Relaxed structures: Fm-3m PbF2(111) on F-43m GaAs(111)B

4 cells of PbF2(111) on 4 of GaAs(111)B, with [01-1] along [10-1]; the film is strained by −4.1% and −4.1% in the plane and +5.0% along its normal. The learned potential PET-MAD placed the film on the substrate, for up to three pairs of terminations. DFT then relaxed up to 6 Å on each side of the interface, with the rest of the substrate held and the rest of the film rigid, and the same atoms of each slab alone.

The interface (28 As, 48 F, 28 Ga and 24 Pb atoms), relaxed in r2SCAN+rVV10:
128
Lattice="7.9899 0 0 -3.9949 6.9194 0 0 0 56" pbc="T T F"
As -0.003 0.291 6.841
Ga 3.992 2.481 6.757
As -1.746 3.308 6.839
As 1.741 3.31 6.838
Ga -2.154 5.673 6.757
Ga 2.153 5.671 6.753
As 0 6.915 6.901
Ga 0.002 0.004 9.322
Ga -1.991 3.454 9.322
Ga 1.993 3.455 9.319
Ga 0.003 6.918 9.396
As 1.993 1.155 10.186
As 6.001 1.155 10.187
As 0.002 4.604 10.186
As 3.996 4.611 10.176
Ga 1.998 1.153 12.623
Ga 5.992 1.153 12.623
Ga 0 4.613 12.623
Ga 3.995 4.613 12.623
As 0 2.307 13.439
As 3.995 2.307 13.439
As -1.998 5.766 13.439
As 1.998 5.766 13.439
Ga 0 2.307 15.885
Ga 3.995 2.307 15.885
Ga -1.998 5.766 15.885
Ga 1.998 5.766 15.885
As 0 0 16.7
As 3.995 0 16.7
As -1.997 3.46 16.7
As 1.997 3.46 16.7
Ga 0 0 19.147
Ga 3.995 0 19.147
Ga -1.997 3.46 19.147
Ga 1.997 3.46 19.147
As 1.998 1.153 19.962
As 5.992 1.153 19.962
As 0 4.613 19.962
As 3.995 4.613 19.962
Ga 1.998 1.153 22.409
Ga 5.992 1.153 22.409
Ga 0 4.613 22.409
Ga 3.995 4.613 22.409
As 1.982 5.779 23.086
As 4.002 2.304 23.229
As -1.991 5.761 23.24
As -0.001 2.296 23.326
Ga 1.868 5.858 25.451
Ga 4.05 2.32 25.681
Ga -1.974 5.677 25.7
Ga -0.192 2.383 25.847
As 1.971 3.523 26.353
As 3.958 6.821 26.479
As 3.956 0.014 26.578
As 5.903 3.488 26.818
Ga 3.083 5.032 27.855
F 3.814 3.858 29.166
F 2.026 5.893 29.247
F -2.017 6.237 29.467
Pb 3.981 0.405 29.562
F 0.091 2.762 29.755
Pb -1.928 3.957 30.339
Pb 0.04 0.485 30.557
Pb 1.923 3.864 30.789
F 0.028 5.367 31.035
F 5.977 1.586 31.334
F 2.062 1.486 31.36
F 4.012 5.082 31.533
F 0.038 0.509 33.018
F -1.883 3.98 32.958
F 2.017 3.956 33.189
F 4.025 0.493 33.258
Pb 6.008 1.658 33.908
Pb 4.065 5.098 34.02
Pb 2.062 1.617 34.059
Pb 0.028 5.143 34.094
F 0.046 2.804 34.988
F 4.041 2.804 34.988
F -1.951 6.264 34.988
F 2.044 6.264 34.988
F 2.049 1.649 36.654
F 6.044 1.649 36.654
F 0.052 5.108 36.654
F 4.047 5.108 36.654
Pb 0.049 2.804 37.607
Pb 4.044 2.804 37.607
Pb -1.948 6.263 37.607
Pb 2.047 6.263 37.607
F 0.046 0.498 38.561
F 4.041 0.498 38.561
F -1.951 3.958 38.561
F 2.044 3.958 38.561
F 0.052 2.802 40.227
F 4.047 2.802 40.227
F -1.946 6.262 40.227
F 2.049 6.262 40.227
Pb 0.049 0.497 41.18
Pb 4.044 0.497 41.18
Pb -1.948 3.957 41.18
Pb 2.047 3.957 41.18
F 2.044 1.651 42.133
F 6.039 1.651 42.133
F 0.046 5.111 42.133
F 4.041 5.111 42.133
F 0.052 0.495 43.8
F 4.047 0.495 43.8
F -1.946 3.955 43.8
F 2.049 3.955 43.8
Pb 2.046 1.646 44.771
Pb 6.041 1.646 44.771
Pb 0.049 5.106 44.771
Pb 4.043 5.106 44.771
F 0.05 2.8 45.761
F 4.045 2.8 45.761
F -1.948 6.26 45.761
F 2.047 6.26 45.761
F 2.048 1.646 47.325
F 6.043 1.646 47.325
F 0.05 5.105 47.325
F 4.045 5.105 47.325
Pb 0.048 2.796 48.334
Pb 4.043 2.796 48.334
Pb -1.95 6.255 48.334
Pb 2.045 6.255 48.334
F 0.047 0.49 49.197
F 4.042 0.49 49.197
F -1.951 3.95 49.197
F 2.044 3.95 49.197

The strained slab of Fm-3m PbF2(111) alone (48 F and 24 Pb atoms), relaxed in r2SCAN+rVV10:
72
Lattice="7.9899 0 0 -3.9949 6.9194 0 0 0 33.6" pbc="T T F"
F 0.04 2.804 7.033
F 4.035 2.804 7.035
F -1.957 6.264 7.032
F 2.039 6.264 7.032
Pb 0.04 0.497 7.895
Pb 4.035 0.497 7.894
Pb -1.957 3.957 7.894
Pb 2.037 3.957 7.894
F 2.038 1.65 8.892
F 6.033 1.65 8.89
F 0.041 5.11 8.892
F 4.035 5.109 8.891
F 0.041 0.495 10.433
F 4.034 0.495 10.433
F -1.956 3.954 10.432
F 2.037 3.955 10.433
Pb 2.038 1.648 11.434
Pb 6.033 1.648 11.433
Pb 0.04 5.108 11.434
Pb 4.036 5.107 11.433
F 0.041 2.8 12.393
F 4.035 2.8 12.393
F -1.957 6.26 12.393
F 2.038 6.26 12.393
F 2.043 1.645 14.06
F 6.038 1.645 14.06
F 0.046 5.104 14.06
F 4.041 5.104 14.06
Pb 0.044 2.8 15.012
Pb 4.038 2.8 15.012
Pb -1.954 6.259 15.012
Pb 2.041 6.259 15.012
F 0.041 0.494 15.966
F 4.035 0.494 15.966
F -1.957 3.954 15.966
F 2.038 3.954 15.966
F 0.046 2.798 17.633
F 4.041 2.798 17.633
F -1.952 6.258 17.633
F 2.043 6.258 17.633
Pb 0.044 0.493 18.585
Pb 4.038 0.493 18.585
Pb -1.954 3.953 18.585
Pb 2.041 3.953 18.585
F 2.038 1.647 19.539
F 6.033 1.647 19.539
F 0.041 5.107 19.539
F 4.035 5.107 19.539
F 0.046 0.491 21.206
F 4.041 0.491 21.206
F -1.952 3.951 21.206
F 2.044 3.951 21.206
Pb 2.04 1.642 22.176
Pb 6.035 1.642 22.176
Pb 0.043 5.102 22.176
Pb 4.038 5.102 22.176
F 0.044 2.797 23.166
F 4.039 2.797 23.166
F -1.953 6.256 23.166
F 2.042 6.256 23.166
F 2.042 1.642 24.73
F 6.037 1.642 24.73
F 0.045 5.101 24.73
F 4.04 5.101 24.73
Pb 0.042 2.792 25.739
Pb 4.037 2.792 25.739
Pb -1.955 6.251 25.739
Pb 2.04 6.251 25.739
F 0.041 0.486 26.602
F 4.036 0.486 26.602
F -1.956 3.946 26.602
F 2.038 3.946 26.602

The interface (28 As, 48 F, 28 Ga and 24 Pb atoms), relaxed in r2SCAN+rVV10:
128
Lattice="7.9899 0 0 -3.9949 6.9194 0 0 0 57.6" pbc="T T F"
As -2.003 5.761 6.569
Ga -2.003 3.704 8.127
Ga -3.782 6.794 8.135
Ga -0.223 6.79 8.137
As 5.984 1.148 8.656
Ga 1.994 3.463 9.011
As 1.994 1.129 9.275
As -0.03 4.619 9.276
As 4.017 4.624 9.279
Ga 5.992 1.155 11.373
Ga 1.997 1.166 11.697
Ga 0.011 4.606 11.697
Ga 3.985 4.607 11.7
As 0 2.307 12.431
As 3.995 2.307 12.431
As -1.998 5.766 12.431
As 1.998 5.766 12.431
Ga 0 2.307 14.877
Ga 3.995 2.307 14.877
Ga -1.998 5.766 14.877
Ga 1.998 5.766 14.877
As 0 0 15.693
As 3.995 0 15.693
As -1.997 3.46 15.693
As 1.997 3.46 15.693
Ga 0 0 18.139
Ga 3.995 0 18.139
Ga -1.997 3.46 18.139
Ga 1.997 3.46 18.139
As 1.998 1.153 18.955
As 5.992 1.153 18.955
As 0 4.613 18.955
As 3.995 4.613 18.955
Ga 1.998 1.153 21.401
Ga 5.992 1.153 21.401
Ga 0 4.613 21.401
Ga 3.995 4.613 21.401
As 0 2.307 22.217
As 3.995 2.307 22.217
As -1.998 5.766 22.217
As 1.998 5.766 22.217
Ga -0.006 2.287 24.659
Ga 3.987 2.31 24.689
Ga -2.015 5.775 24.66
Ga 2.01 5.779 24.659
As 7.988 0 25.44
As -1.968 3.479 25.491
As 1.953 3.484 25.486
As -0.003 6.883 25.491
Ga 3.989 0.509 27.881
Ga 2.43 3.208 27.872
Ga 5.548 3.207 27.881
Ga 3.994 6.917 27.862
As 1.919 1.122 28.927
As 6.064 1.109 28.927
As 3.982 4.693 28.928
F 0.001 2.313 31.389
F 3.992 2.295 31.423
F -1.979 5.742 31.366
F 1.976 5.741 31.388
Pb 1.999 1.137 32.291
Pb 5.992 1.139 32.295
Pb -0.002 4.597 32.337
Pb 3.995 4.597 32.291
F 1.995 3.446 33.28
F 5.993 3.446 33.286
F -0.001 6.901 33.285
F 3.995 6.904 33.279
F -0.001 4.595 34.833
F 2.002 1.139 34.871
F 5.988 1.14 34.872
F 3.995 4.591 34.872
Pb 2 3.441 35.849
Pb 3.995 6.902 35.845
Pb 5.989 3.442 35.851
Pb 0 6.905 35.851
F 0 2.291 36.801
F 3.994 2.291 36.801
F -1.998 5.75 36.801
F 1.997 5.75 36.801
F 1.998 3.438 38.468
F 5.992 3.438 38.468
F 0 6.897 38.468
F 3.995 6.897 38.468
Pb 0 2.288 39.42
Pb 3.995 2.288 39.42
Pb -1.997 5.747 39.42
Pb 1.998 5.747 39.42
F 1.997 1.137 40.374
F 5.992 1.137 40.374
F 0 4.597 40.374
F 3.994 4.597 40.374
F 0 2.284 42.041
F 3.995 2.284 42.041
F -1.998 5.744 42.041
F 1.997 5.744 42.041
Pb 1.998 1.134 42.993
Pb 5.993 1.134 42.993
Pb 0 4.594 42.993
Pb 3.995 4.594 42.993
F 1.997 3.444 43.947
F 5.992 3.444 43.947
F 0 6.903 43.947
F 3.994 6.903 43.947
F 1.998 1.131 45.613
F 5.992 1.131 45.613
F 0 4.591 45.613
F 3.995 4.591 45.613
Pb 1.994 3.439 46.584
Pb 5.989 3.439 46.584
Pb -0.003 6.899 46.584
Pb 3.991 6.899 46.584
F -0.002 2.285 47.574
F 3.993 2.285 47.574
F -2 5.745 47.574
F 1.995 5.745 47.574
F 1.994 3.437 49.138
F 5.989 3.437 49.138
F -0.003 6.897 49.138
F 3.992 6.897 49.138
Pb -0.007 2.284 50.147
Pb 3.988 2.284 50.147
Pb -2.005 5.744 50.147
Pb 1.99 5.744 50.147
F 1.991 1.133 51.01
F 5.986 1.133 51.01
F -0.007 4.593 51.01
F 3.988 4.593 51.01
